Relaxed structures from a DFT study of these cases:
- an O vacancy with added F near the interface of orthorhombic Hf0.5Zr0.5O2(100) on amorphous SiO2
- an O vacancy near the interface of orthorhombic Hf0.5Zr0.5O2(100) on amorphous SiO2

They can include metastable forms and reference structures, such as a clean host or a free molecule. Learned potentials proposed many of the starting structures, and made any amorphous part.

A periodic cell (FHf25O174Si37Zr25, net moment 1 μB), relaxed in r2SCAN:
262
Lattice="11.3069 0 0 0.0483 11.343 0 0 0 25.8547" pbc="T T T"
O 11.168 10.294 0.02
O 6.723 1.085 0.15
O 2.862 6.023 0.162
O 4.93 7.667 0.222
O 7.252 8.857 0.249
O 9.297 1.907 0.278
O 0.324 6.792 0.312
O 4.863 4.132 0.395
O 2.429 10.935 0.353
Zr 2.416 1.859 0.937
Zr 9.098 4.145 0.936
Hf 1.077 4.98 0.92
Hf 3.543 9.323 1.045
Zr 11.289 8.628 1.177
Zr 4.637 5.856 1.292
Zr 6.828 10.713 1.262
Hf 10.461 0.637 1.425
Hf 5.9 2.795 1.352
Hf 8.227 7.423 1.399
O 8.794 10.76 1.732
O 4.249 1.602 1.752
O 10.896 3.713 1.816
O 6.59 6.219 1.848
O 1.858 8.45 1.858
O 0.933 1.119 2.445
O 7.683 3.345 2.421
O 2.007 3.441 2.403
O 5.315 10.096 2.387
O 8.891 5.64 2.581
O 4.159 7.939 2.649
O 9.911 7.956 2.555
O 6.479 1.042 2.74
O 3.209 5.612 2.668
O 11.042 10.263 2.667
O 0.699 6.138 2.931
O 5.283 4.038 2.998
O 7.478 8.7 2.962
O 3.009 10.729 2.993
O 9.782 1.64 3.102
Zr 4.589 0.517 3.608
Zr 0.246 2.883 3.613
Zr 7.061 5.14 3.643
Zr 2.42 7.353 3.611
Zr 9.275 9.745 3.708
Hf 5.63 8.609 3.945
Hf 7.942 1.854 4.016
Hf 3.402 4.08 3.995
Hf 10.317 6.323 4.012
Hf 1.262 10.924 3.966
O 3.433 1.976 4.393
O 10.3 4.268 4.507
O 5.788 6.511 4.452
O 1.25 8.827 4.468
O 8.098 11.146 4.517
O 0.515 1.319 5.016
O 9.606 8.142 5.047
O 5.091 10.357 5.008
O 7.302 3.596 5.063
O 2.755 5.859 5.137
O 1.652 3.594 5.218
O 8.457 5.895 5.247
O 10.726 10.43 5.246
O 6.188 1.364 5.336
O 3.94 8.109 5.255
O 7.097 8.914 5.583
O 4.541 4.165 5.705
O 0.191 6.536 5.714
O 2.469 11.095 5.702
O 9.175 2.06 5.756
Zr 0.115 8.68 6.25
Zr 2.332 1.83 6.274
Zr 9.09 4.116 6.306
Zr 4.555 6.335 6.261
Zr 6.876 10.991 6.305
Hf 10.392 0.677 6.599
Hf 8.255 7.526 6.594
Hf 3.642 9.691 6.616
Hf 5.857 2.944 6.698
Hf 1.377 5.155 6.676
O 6.217 7.481 6.934
F 6.292 5.19 6.957
O 4.162 1.713 7.145
O 1.903 8.566 7.121
O 10.921 4.026 7.18
O 8.729 10.887 7.155
O 0.851 1.176 7.587
O 5.431 10.223 7.588
O 3.195 5.648 7.721
O 9.999 7.966 7.667
O 7.73 3.376 7.813
O 11.098 10.267 7.807
O 2.001 3.412 7.941
O 8.628 5.803 7.864
O 6.567 1.146 7.975
O 4.116 8.081 7.96
O 0.756 6.235 8.37
O 7.682 8.724 8.374
O 3.084 10.86 8.363
O 9.813 1.716 8.459
O 5.246 3.718 8.574
Zr 2.476 7.436 8.938
Zr 9.314 9.809 8.891
Zr 4.771 0.664 8.963
Zr 0.193 2.889 8.964
Zr 6.963 5.085 9.037
Hf 5.781 8.663 9.129
Hf 10.201 6.43 9.197
Hf 1.259 10.854 9.152
Hf 7.97 1.902 9.38
Hf 3.42 4.015 9.394
O 5.717 6.557 9.534
O 1.211 8.802 9.664
O 10.279 4.353 9.813
O 3.523 1.95 10.017
O 8.334 11.278 10.007
O 0.678 1.229 10.116
O 5.241 10.431 10.141
O 2.742 5.822 10.293
O 9.633 8.175 10.251
O 8.427 5.967 10.439
O 10.765 10.414 10.4
O 7.324 3.676 10.49
O 6.2 1.436 10.648
O 3.933 8.185 10.587
O 1.612 3.559 10.652
O 7 8.901 10.935
O 11.315 6.542 11.018
O 4.692 4.303 11.087
O 2.307 10.828 11.147
O 9.189 2.207 11.19
Zr 9.084 4.283 11.549
Zr 4.47 6.405 11.465
Zr 0.139 8.679 11.468
Zr 2.197 1.541 11.551
Hf 9.987 0.404 11.715
Zr 6.743 10.906 11.655
Hf 8.251 7.578 11.84
Hf 1.259 5.29 11.877
O 6.406 6.4 12.136
Hf 5.921 3.022 12.162
O 1.833 8.184 12.291
Hf 3.367 9.459 12.315
O 10.902 4.002 12.534
O 0.282 1.481 12.636
O 8.463 11.052 12.603
O 3.043 5.81 12.868
O 9.908 8.184 12.906
O 3.5 1.021 13.002
O 8.794 5.816 13.025
O 10.997 10.331 12.982
O 5.159 10.382 13.064
O 6.118 1.245 13.168
O 4.632 7.741 13.215
O 1.921 3.276 13.293
O 7.474 3.805 13.266
Si 0.309 2.873 13.434
O 7.309 8.3 13.543
O 4.565 3.424 13.621
Si 6.129 7.248 13.573
Si 4.814 0.489 13.797
O 0.825 5.855 13.804
Si 10.351 9.275 14.047
Si 7.828 5.157 14.174
O 2.71 9.844 14.177
Si 3.184 3.498 14.416
Si 2.304 6.118 14.358
O 6.496 6.025 14.614
O 0.319 8.704 14.848
O 11.057 2.697 14.889
O 2.906 4.875 15.211
O 2.558 7.437 15.231
Si 1.891 8.921 15.201
O 9.216 9.601 15.151
O 4.772 0.636 15.427
O 2.874 2.33 15.499
O 8.698 4.981 15.518
O 0.378 0.282 15.971
Si 11.084 1.758 16.205
Si 4.117 1.799 16.384
O 5.073 3.121 16.55
O 9.53 7.349 16.474
O 9.53 1.56 16.602
Si 9.226 8.94 16.646
O 1.806 9.55 16.713
Si 9.424 5.761 16.751
O 10.819 4.997 17.065
Si 0.563 10.491 17.15
O 0.565 2.617 17.325
O 7.514 3.056 17.327
O 7.801 9.146 17.44
O 10.467 9.68 17.406
Si 6.054 3.557 17.762
O 3.688 1.369 17.893
Si 8.714 2.144 17.863
Si 11.097 3.792 18.13
O 8.653 5.557 18.141
O 6.11 5.134 18.159
O 0.861 11.34 18.499
O 8.091 0.907 18.679
O 9.75 3.068 18.713
Si 7.087 8.905 18.907
Si 7.344 5.794 19.021
O 5.581 2.721 19.062
O 5.473 9.061 19.191
O 0.672 4.313 19.35
O 7.31 7.367 19.301
Si 4.265 1.83 19.357
O 1.275 6.896 19.684
O 7.808 9.935 19.925
Si 8.453 0.045 19.992
Si 0.324 10.95 19.973
O 0.57 9.374 20.063
O 10.077 11.24 20.121
O 4.718 0.519 20.159
O 3.303 2.655 20.388
O 7.483 5.054 20.443
Si 1.162 5.432 20.373
O 3.094 8.716 20.409
Si 1.556 8.23 20.566
Si 4.699 8.784 20.613
O 2.633 5.1 20.92
O 1.014 0.447 21.119
O 5.083 4.372 21.187
O 7.967 0.876 21.264
Si 3.576 3.909 21.418
O 5.204 7.429 21.35
Si 4.692 0.145 21.739
Si 6.58 4.61 21.704
O 0.181 5.524 21.664
O 5.069 9.918 21.716
O 1.079 7.942 22.093
O 7.202 3.243 22.274
O 3.264 0.406 22.387
Si 7.233 1.649 22.44
Si 1.694 0.661 22.552
O 5.748 1.034 22.579
Si 0.451 6.628 22.828
O 6.494 5.755 22.851
Si 5.465 7.011 22.898
O 3.39 3.677 23.018
O 1.401 2.147 23.127
O 4.083 6.678 23.652
O 10.396 6.796 23.674
O 6.175 8.211 23.749
O 1.203 10.938 23.658
O 8.101 1.397 23.787
O 1.607 6.208 23.862
Si 2.509 2.863 24.113
Si 2.819 6.953 24.662
O 3.304 1.744 24.949
O 2.649 8.487 25.143
Si 5.872 8.688 25.246
Si 1.119 11.121 25.246
Si 7.921 1.922 25.279
Si 10.179 6.466 25.262
O 1.863 3.603 25.459
O 10.669 4.811 25.5
O 7.425 3.425 25.628
O 5.2 10.118 25.614
O 0.581 1.25 25.768
O 8.63 5.925 25.81
O 9.675 8.013 25.851

A periodic cell (FHf25O174Si37Zr25, charge -1), relaxed in r2SCAN:
262
Lattice="11.3069 0 0 0.0483 11.343 0 0 0 25.8547" pbc="T T T"
O 11.196 10.267 0.012
O 2.892 5.999 0.137
O 6.757 1.052 0.158
O 4.963 7.639 0.201
O 7.284 8.835 0.219
O 9.328 1.887 0.271
O 0.365 6.779 0.291
O 4.889 4.101 0.395
O 2.455 10.913 0.353
Zr 9.124 4.12 0.944
Zr 2.438 1.838 0.956
Hf 1.112 4.977 0.954
Hf 3.571 9.302 1.052
Zr 11.312 8.604 1.173
Zr 4.659 5.833 1.283
Zr 6.859 10.672 1.274
Hf 10.483 0.616 1.43
Hf 5.924 2.765 1.361
Hf 8.243 7.396 1.385
O 8.824 10.745 1.72
O 4.271 1.577 1.757
O 10.931 3.681 1.813
O 6.613 6.189 1.836
O 1.879 8.438 1.853
O 0.961 1.09 2.446
O 7.709 3.304 2.422
O 2.041 3.408 2.429
O 5.321 10.072 2.375
O 9.928 7.923 2.541
O 3.21 5.572 2.635
O 8.912 5.608 2.563
O 4.172 7.896 2.624
O 6.498 1.006 2.746
O 11.065 10.233 2.661
O 0.712 6.122 2.906
O 7.495 8.701 2.91
O 5.308 4.024 2.99
O 3.03 10.71 3.004
O 9.81 1.609 3.102
Zr 4.622 0.488 3.631
Zr 0.277 2.867 3.617
Zr 7.08 5.105 3.642
Zr 2.442 7.326 3.611
Zr 9.308 9.697 3.713
Hf 5.659 8.584 3.93
Hf 7.97 1.789 4.038
Hf 3.456 4.081 4.017
Hf 10.326 6.31 4.006
Hf 1.276 10.888 3.969
O 3.533 1.995 4.423
O 5.819 6.51 4.43
O 10.355 4.263 4.499
O 1.26 8.793 4.474
O 8.129 11.071 4.52
O 0.551 1.301 5.016
O 7.315 3.549 5.049
O 9.584 8.101 5.046
O 5.095 10.316 5.009
O 2.778 5.814 5.097
O 1.701 3.569 5.211
O 8.479 5.845 5.199
O 3.951 8.087 5.23
O 10.762 10.398 5.256
O 6.265 1.23 5.359
O 6.973 8.755 5.592
O 9.227 2.057 5.73
O 4.7 4.234 5.729
O 0.209 6.539 5.689
O 2.488 11.09 5.685
Zr 2.339 1.831 6.285
Zr 9.131 4.106 6.315
Zr 4.592 6.363 6.267
Zr 0.106 8.64 6.274
Zr 6.948 10.775 6.353
Hf 10.439 0.694 6.602
Hf 5.897 2.819 6.623
Hf 8.139 7.415 6.593
Hf 3.65 9.704 6.589
Hf 1.386 5.151 6.659
O 4.171 1.637 7.08
O 6.428 6.201 7.1
O 1.974 8.534 7.106
O 8.805 10.969 7.121
O 10.983 3.997 7.153
O 0.889 1.164 7.615
O 9.873 7.996 7.616
O 5.349 10.326 7.63
O 7.634 3.472 7.727
O 3.148 5.697 7.658
O 8.798 5.716 7.814
O 11.11 10.239 7.812
O 2.056 3.44 7.935
O 4.375 8.004 7.853
O 6.606 1.129 8.001
O 7.492 9.025 8.064
O 0.76 6.305 8.316
O 9.802 1.818 8.407
O 5.254 3.586 8.446
O 3.073 10.806 8.365
Zr 9.268 9.82 8.839
Zr 4.759 0.75 8.94
Zr 6.813 5.149 8.944
Zr 2.583 7.429 8.874
Zr 0.243 2.914 8.97
Hf 10.215 6.403 9.159
Hf 5.721 8.933 9.227
Hf 1.264 10.844 9.174
Hf 7.964 1.97 9.364
Hf 3.52 4.112 9.394
F 6.811 7.195 9.474
O 4.953 5.731 9.568
O 1.273 8.773 9.644
O 10.363 4.359 9.827
O 3.463 1.951 9.932
O 8.338 0.016 9.986
O 0.613 1.222 10.138
O 9.577 8.172 10.142
O 2.556 5.881 10.333
O 5.14 10.569 10.256
O 8.503 5.907 10.419
O 10.751 10.369 10.36
O 7.248 3.728 10.468
O 4.04 8.173 10.485
O 6.208 1.485 10.695
O 1.59 3.553 10.655
O 7.094 9.144 10.879
O 11.25 6.574 11.041
O 9.184 2.248 11.14
O 2.298 10.863 11.142
O 4.42 4.07 11.293
Zr 0.148 8.66 11.42
Zr 2.203 1.609 11.521
Zr 9.039 4.295 11.525
Zr 4.326 6.326 11.466
Hf 10.029 0.445 11.635
Hf 8.208 7.594 11.69
Zr 6.78 11.028 11.723
Hf 1.174 5.284 11.871
O 6.32 6.469 11.99
Hf 5.867 3.031 12.215
O 1.869 8.207 12.236
Hf 3.38 9.5 12.29
O 0.285 1.497 12.633
O 10.852 4.005 12.554
O 8.506 11.213 12.624
O 9.833 8.242 12.805
O 2.961 5.782 12.907
O 10.992 10.348 12.925
O 3.515 1.097 12.981
O 8.738 5.888 12.98
O 5.149 10.429 13.098
O 4.57 7.782 13.157
O 6.118 1.284 13.251
O 1.894 3.296 13.319
O 7.446 3.859 13.257
Si 0.284 2.882 13.435
Si 6.084 7.313 13.448
O 7.257 8.366 13.394
Si 4.786 0.531 13.822
O 4.583 3.448 13.797
O 0.733 5.902 13.803
Si 10.299 9.303 13.965
Si 7.788 5.229 14.126
O 2.673 9.882 14.134
Si 2.208 6.127 14.372
Si 3.144 3.53 14.464
O 6.448 6.107 14.509
O 0.267 8.723 14.775
O 11.012 2.714 14.887
Si 1.837 8.948 15.138
O 9.176 9.605 15.1
O 2.503 7.468 15.199
O 2.791 4.896 15.257
O 4.711 0.656 15.454
O 2.81 2.356 15.547
O 8.629 5.047 15.492
O 0.346 0.309 15.955
Si 11.049 1.78 16.196
Si 4.065 1.822 16.408
O 9.52 7.376 16.462
O 9.499 1.575 16.612
O 5.022 3.14 16.593
Si 9.2 8.965 16.601
Si 9.389 5.789 16.721
O 1.756 9.564 16.66
O 10.778 5.008 17.031
Si 0.532 10.511 17.121
O 0.529 2.632 17.323
O 7.484 3.076 17.332
O 7.774 9.159 17.408
O 10.427 9.717 17.372
Si 6.024 3.573 17.778
O 3.664 1.378 17.924
Si 8.688 2.172 17.868
Si 11.068 3.82 18.11
O 8.627 5.579 18.117
O 6.082 5.153 18.166
O 0.853 11.339 18.481
O 8.073 0.939 18.697
O 9.723 3.104 18.712
Si 7.079 8.919 18.882
Si 7.328 5.81 19.009
O 5.572 2.737 19.086
O 5.469 9.078 19.183
O 0.66 4.349 19.316
O 7.301 7.384 19.289
Si 4.262 1.835 19.376
O 1.301 6.91 19.679
O 7.816 9.941 19.897
Si 8.453 0.053 19.987
Si 0.327 10.957 19.961
O 0.571 9.379 20.051
O 10.079 11.255 20.105
O 4.737 0.524 20.166
O 3.302 2.645 20.419
O 7.476 5.06 20.426
Si 1.169 5.442 20.357
O 3.099 8.738 20.421
Si 1.562 8.244 20.567
Si 4.707 8.794 20.611
O 2.633 5.089 20.909
O 1.017 0.444 21.116
O 5.08 4.374 21.206
O 7.968 0.852 21.279
O 5.214 7.433 21.334
Si 3.572 3.908 21.438
O 0.186 5.533 21.644
Si 4.704 0.147 21.745
Si 6.587 4.608 21.695
O 5.091 9.922 21.716
O 1.07 7.952 22.086
O 7.217 3.239 22.251
O 3.27 0.396 22.378
Si 7.241 1.646 22.445
Si 1.7 0.655 22.552
O 5.751 1.042 22.59
O 6.518 5.76 22.834
Si 0.463 6.625 22.82
Si 5.482 7.011 22.882
O 3.383 3.682 23.035
O 1.41 2.14 23.131
O 4.102 6.666 23.628
O 10.412 6.768 23.671
O 6.188 8.213 23.727
O 1.22 10.927 23.656
O 8.114 1.398 23.786
O 1.634 6.205 23.831
Si 2.515 2.85 24.132
Si 2.842 6.939 24.649
O 3.315 1.723 24.948
O 2.68 8.471 25.132
Si 5.895 8.673 25.234
Si 1.146 11.102 25.249
Si 7.945 1.899 25.29
Si 10.208 6.438 25.264
O 1.883 3.584 25.482
O 10.703 4.795 25.516
O 7.446 3.4 25.634
O 5.222 10.098 25.61
O 0.606 1.228 25.771
O 8.654 5.894 25.796
O 9.701 7.983 25.845

A periodic cell (FHf25O174Si37Zr25, net moment 1 μB), relaxed in r2SCAN:
262
Lattice="11.3069 0 0 0.0483 11.343 0 0 0 25.8547" pbc="T T T"
O 11.192 10.272 0.01
O 2.883 6.001 0.146
O 6.751 1.054 0.158
O 4.956 7.641 0.201
O 7.276 8.831 0.224
O 9.321 1.886 0.271
O 0.351 6.772 0.297
O 4.879 4.097 0.405
O 2.453 10.913 0.353
Zr 2.442 1.838 0.942
Zr 9.119 4.116 0.938
Hf 1.101 4.967 0.931
Hf 3.566 9.297 1.039
Zr 11.31 8.605 1.162
Zr 4.656 5.835 1.278
Zr 6.855 10.673 1.263
Hf 10.482 0.615 1.422
Hf 5.924 2.762 1.361
Hf 8.241 7.394 1.384
O 8.821 10.74 1.722
O 4.271 1.571 1.758
O 10.927 3.679 1.811
O 6.608 6.188 1.844
O 1.873 8.437 1.861
O 0.96 1.09 2.443
O 7.71 3.304 2.427
O 2.044 3.412 2.425
O 5.326 10.073 2.377
O 9.932 7.921 2.539
O 8.911 5.607 2.568
O 4.173 7.901 2.625
O 6.5 1.006 2.749
O 3.232 5.576 2.657
O 11.065 10.231 2.658
O 0.72 6.116 2.916
O 7.498 8.69 2.923
O 5.313 4.009 3.004
O 3.03 10.707 3.008
O 9.81 1.605 3.103
Zr 4.621 0.485 3.62
Zr 0.281 2.863 3.603
Zr 7.079 5.1 3.638
Zr 2.44 7.324 3.602
Zr 9.304 9.697 3.701
Hf 5.659 8.584 3.926
Hf 7.97 1.789 4.032
Hf 3.456 4.075 4.016
Hf 10.328 6.308 3.998
Hf 1.275 10.884 3.957
O 3.528 1.987 4.426
O 5.822 6.509 4.448
O 10.354 4.258 4.498
O 1.257 8.788 4.479
O 8.129 11.07 4.524
O 0.553 1.295 5.01
O 9.583 8.098 5.049
O 5.096 10.317 5.01
O 7.319 3.547 5.058
O 2.779 5.816 5.12
O 1.7 3.567 5.214
O 8.478 5.841 5.206
O 3.953 8.089 5.233
O 10.757 10.395 5.252
O 6.264 1.233 5.369
O 6.967 8.754 5.606
O 9.231 2.055 5.733
O 4.697 4.23 5.732
O 0.205 6.53 5.699
O 2.486 11.081 5.689
Zr 2.337 1.818 6.268
Zr 9.144 4.099 6.293
Zr 4.598 6.359 6.255
Zr 0.106 8.637 6.259
Zr 6.946 10.785 6.341
Hf 10.44 0.681 6.587
Hf 5.893 2.826 6.628
Hf 8.142 7.416 6.585
Hf 3.658 9.702 6.582
Hf 1.394 5.15 6.655
O 4.165 1.643 7.093
O 6.421 6.17 7.126
O 1.977 8.535 7.109
O 8.798 10.97 7.132
O 10.99 3.997 7.154
O 0.883 1.159 7.606
O 9.879 7.985 7.618
O 5.354 10.327 7.629
O 7.653 3.46 7.736
O 3.18 5.674 7.703
O 8.802 5.711 7.823
O 11.108 10.231 7.804
O 2.054 3.428 7.934
O 4.382 7.987 7.861
O 6.602 1.13 8.015
O 7.506 8.993 8.082
O 0.775 6.299 8.321
O 9.813 1.809 8.415
O 3.079 10.817 8.379
O 5.251 3.599 8.451
Zr 9.273 9.81 8.837
Zr 4.756 0.763 8.942
Zr 6.907 5.127 8.92
Zr 2.566 7.451 8.868
Zr 0.234 2.91 8.958
Hf 10.229 6.421 9.159
Hf 5.726 8.95 9.22
Hf 1.257 10.843 9.157
Hf 7.979 1.948 9.363
Hf 3.468 4.118 9.361
F 6.714 7.163 9.473
O 1.254 8.772 9.641
O 4.997 5.623 9.723
O 10.376 4.368 9.831
O 8.348 0.005 9.998
O 3.518 1.994 10.005
O 0.644 1.231 10.126
O 9.587 8.173 10.153
O 2.573 5.903 10.344
O 5.154 10.591 10.261
O 8.492 5.915 10.399
O 10.759 10.374 10.361
O 7.274 3.721 10.473
O 4.053 8.196 10.46
O 6.247 1.489 10.713
O 1.625 3.567 10.652
O 7.099 9.135 10.874
O 11.256 6.577 11.049
O 9.198 2.248 11.145
O 2.269 10.854 11.14
O 4.525 4.229 11.254
Zr 0.164 8.67 11.432
Zr 2.193 1.584 11.531
Zr 9.068 4.301 11.513
Zr 4.279 6.451 11.535
Hf 10.02 0.434 11.642
Hf 8.208 7.597 11.701
Zr 6.789 11.008 11.729
Hf 1.176 5.286 11.875
O 6.3 6.507 12.014
Hf 5.959 3.023 12.195
O 1.918 8.21 12.217
Hf 3.361 9.579 12.36
O 10.861 4.001 12.549
O 0.276 1.488 12.625
O 8.505 11.213 12.641
O 9.841 8.237 12.805
O 2.955 5.78 12.929
O 10.999 10.337 12.928
O 3.489 0.973 12.991
O 8.737 5.883 12.962
O 5.199 10.412 13.127
O 6.112 1.301 13.25
O 4.576 7.817 13.215
O 1.886 3.272 13.302
O 7.471 3.848 13.273
Si 0.273 2.868 13.434
O 7.28 8.377 13.409
Si 6.099 7.332 13.479
O 4.52 3.428 13.63
Si 4.806 0.515 13.835
O 0.732 5.88 13.816
Si 10.3 9.294 13.974
Si 7.808 5.234 14.134
O 2.655 9.874 14.186
Si 3.136 3.509 14.43
Si 2.2 6.108 14.398
O 6.468 6.108 14.519
O 0.267 8.696 14.77
O 11.007 2.699 14.884
O 9.18 9.61 15.101
O 2.812 4.865 15.247
O 2.495 7.444 15.228
Si 1.821 8.922 15.181
O 4.742 0.649 15.461
O 2.84 2.327 15.503
O 8.662 5.052 15.485
O 0.352 0.301 15.963
Si 11.046 1.77 16.202
Si 4.081 1.819 16.402
O 5.031 3.148 16.548
O 9.52 7.384 16.46
O 9.498 1.564 16.613
Si 9.188 8.971 16.607
Si 9.403 5.798 16.728
O 1.73 9.538 16.693
O 10.793 5.019 17.035
Si 0.519 10.511 17.141
O 0.533 2.636 17.314
O 7.485 3.082 17.306
O 7.757 9.162 17.398
O 10.409 9.726 17.381
Si 6.026 3.585 17.748
O 3.662 1.391 17.91
Si 8.682 2.176 17.861
Si 11.072 3.821 18.11
O 6.085 5.164 18.134
O 8.629 5.583 18.113
O 0.799 -0.001 18.492
O 8.052 0.955 18.694
O 9.72 3.109 18.698
Si 7.061 8.924 18.875
Si 7.324 5.816 18.997
O 5.56 2.756 19.054
O 5.451 9.076 19.173
O 0.662 4.342 19.319
O 7.293 7.389 19.279
Si 4.26 1.849 19.366
O 1.282 6.912 19.677
O 7.795 9.95 19.885
Si 8.434 0.06 19.98
Si 0.307 10.958 19.969
O 0.548 9.38 20.063
O 10.06 11.26 20.089
O 4.744 0.542 20.156
O 3.293 2.656 20.403
O 7.465 5.061 20.411
Si 1.162 5.444 20.357
O 3.082 8.744 20.412
Si 1.547 8.245 20.566
Si 4.69 8.798 20.603
O 2.628 5.1 20.909
O 0.99 0.45 21.122
O 5.075 4.375 21.193
O 7.958 0.854 21.276
O 5.194 7.438 21.331
Si 3.567 3.914 21.427
O 0.18 5.528 21.646
Si 4.699 0.157 21.733
Si 6.58 4.612 21.684
O 5.077 9.93 21.703
O 1.071 7.945 22.09
O 7.211 3.245 22.245
O 3.261 0.409 22.359
Si 7.231 1.652 22.439
Si 1.692 0.658 22.547
O 5.742 1.048 22.588
O 6.507 5.764 22.824
Si 0.457 6.62 22.819
Si 5.471 7.013 22.875
O 3.381 3.682 23.025
O 1.402 2.14 23.133
O 4.094 6.668 23.634
O 10.404 6.768 23.67
O 6.18 8.213 23.723
O 1.225 10.926 23.655
O 8.105 1.403 23.782
O 1.621 6.199 23.842
Si 2.514 2.85 24.12
Si 2.833 6.936 24.649
O 3.315 1.726 24.943
O 2.666 8.467 25.14
Si 5.891 8.671 25.229
Si 1.146 11.104 25.244
Si 7.938 1.9 25.284
Si 10.198 6.437 25.258
O 1.881 3.583 25.473
O 10.693 4.789 25.509
O 7.439 3.401 25.64
O 5.219 10.097 25.61
O 0.605 1.229 25.771
O 8.648 5.893 25.801
O 9.694 7.983 25.844
